Relaxed surfaces of TiTc2 (I4/mmm)

Miller indices refer to the conventional cell with roughly a = 3.1 Å, c = 9.3 Å. A slab's termination, or an adsorbate's site, needn't be the most stable one. Unless it was free, the lattice is the bulk crystal's, which may come from another functional.

A (110) slab with OH added as an adsorbate (HOTc16Ti8), relaxed in RPBE with the first 12 atoms held:
26
Lattice="2.1932 4.6959 0 -6.5797 4.6959 0 0 0 21.2797" pbc="T T F"
Ti 0 0 6.01
Ti -2.193 4.696 6.01
Tc -2.193 1.615 6.23
Tc 0 3.081 6.23
Tc -4.386 6.311 6.23
Tc -2.193 7.777 6.23
Tc 0 1.564 8.298
Tc -2.193 3.132 8.298
Ti -4.386 4.696 8.252
Ti 0 4.696 8.252
Tc -2.193 6.26 8.298
Tc -4.386 7.828 8.298
Tc -2.181 1.573 10.474
Tc -4.379 3.129 10.462
Tc -0.017 3.129 10.477
Ti -6.564 4.703 10.531
Ti -2.215 4.697 10.528
Tc -4.401 6.263 10.486
Tc -2.186 3.093 12.55
Tc -2.182 6.321 12.522
Tc -4.365 7.824 12.469
Tc -0.044 1.565 12.598
Ti -0.028 4.696 12.722
Ti -4.401 4.718 12.901
O -5.552 5.436 14.373
H -5.219 6.099 15.002

A (110) slab with OH added as an adsorbate (HOTc16Ti8), relaxed in RPBE with the first 12 atoms held:
26
Lattice="2.1932 4.6959 0 -6.5797 4.6959 0 0 0 21.2797" pbc="T T F"
Ti 0 0 6.01
Ti -2.193 4.696 6.01
Tc -2.193 1.615 6.23
Tc 0 3.081 6.23
Tc -4.386 6.311 6.23
Tc -2.193 7.777 6.23
Tc 0 1.564 8.298
Tc -2.193 3.132 8.298
Ti -4.386 4.696 8.252
Ti 0 4.696 8.252
Tc -2.193 6.26 8.298
Tc -4.386 7.828 8.298
Tc -2.185 1.563 10.474
Tc -0.009 3.131 10.474
Ti -6.548 4.691 10.538
Ti -2.227 4.698 10.54
Tc -4.396 6.267 10.466
Tc -2.185 7.816 10.461
Tc 0.001 1.603 12.527
Tc -2.194 3.092 12.528
Tc -2.194 6.321 12.508
Tc -4.388 7.771 12.508
Ti 0 4.697 12.718
Ti -4.384 4.703 13.152
O -4.36 4.763 14.978
H -4.214 5.37 15.715

A (110) slab with CH added as an adsorbate (CHTc16Ti8), relaxed in RPBE with the first 12 atoms held:
26
Lattice="2.1932 4.6959 0 -6.5797 4.6959 0 0 0 21.2797" pbc="T T F"
Ti 0 0 6.01
Ti -2.193 4.696 6.01
Tc -2.193 1.615 6.23
Tc 0 3.081 6.23
Tc -4.386 6.311 6.23
Tc -2.193 7.777 6.23
Tc 0 1.564 8.298
Tc -2.193 3.132 8.298
Ti -4.386 4.696 8.252
Ti 0 4.696 8.252
Tc -2.193 6.26 8.298
Tc -4.386 7.828 8.298
Tc 0.017 3.176 10.445
Tc -4.404 6.213 10.445
Tc -2.176 1.585 10.496
Ti -2.193 4.695 10.545
Ti 2.193 4.694 10.511
Tc -2.21 7.804 10.496
Tc -0.008 1.629 12.611
Tc -2.193 3.072 12.558
Tc -2.193 6.315 12.558
Tc -4.379 7.758 12.61
Ti -4.408 4.723 12.818
Ti 0.022 4.665 12.818
C -4.385 9.389 13.837
H -4.386 9.388 14.944

A (110) slab with CH added as an adsorbate (CHTc16Ti8), relaxed in RPBE with the first 12 atoms held:
26
Lattice="2.1932 4.6959 0 -6.5797 4.6959 0 0 0 21.2797" pbc="T T F"
Ti 0 0 6.01
Ti -2.193 4.696 6.01
Tc -2.193 1.615 6.23
Tc 0 3.081 6.23
Tc -4.386 6.311 6.23
Tc -2.193 7.777 6.23
Tc 0 1.564 8.298
Tc -2.193 3.132 8.298
Ti -4.386 4.696 8.252
Ti 0 4.696 8.252
Tc -2.193 6.26 8.298
Tc -4.386 7.828 8.298
Tc -4.384 6.271 10.45
Ti 0.002 0.061 10.478
Tc 0.008 3.144 10.498
Tc -0.005 6.26 10.499
Tc -2.201 7.809 10.479
Ti -2.194 4.687 10.556
Tc -4.408 7.863 12.505
Tc 0.074 1.543 12.592
Tc -2.155 3.021 12.556
Tc -2.274 6.241 12.603
Ti -4.368 4.539 12.769
Ti -0.013 4.702 12.777
C -4.387 6.327 13.814
H -4.396 6.571 14.891
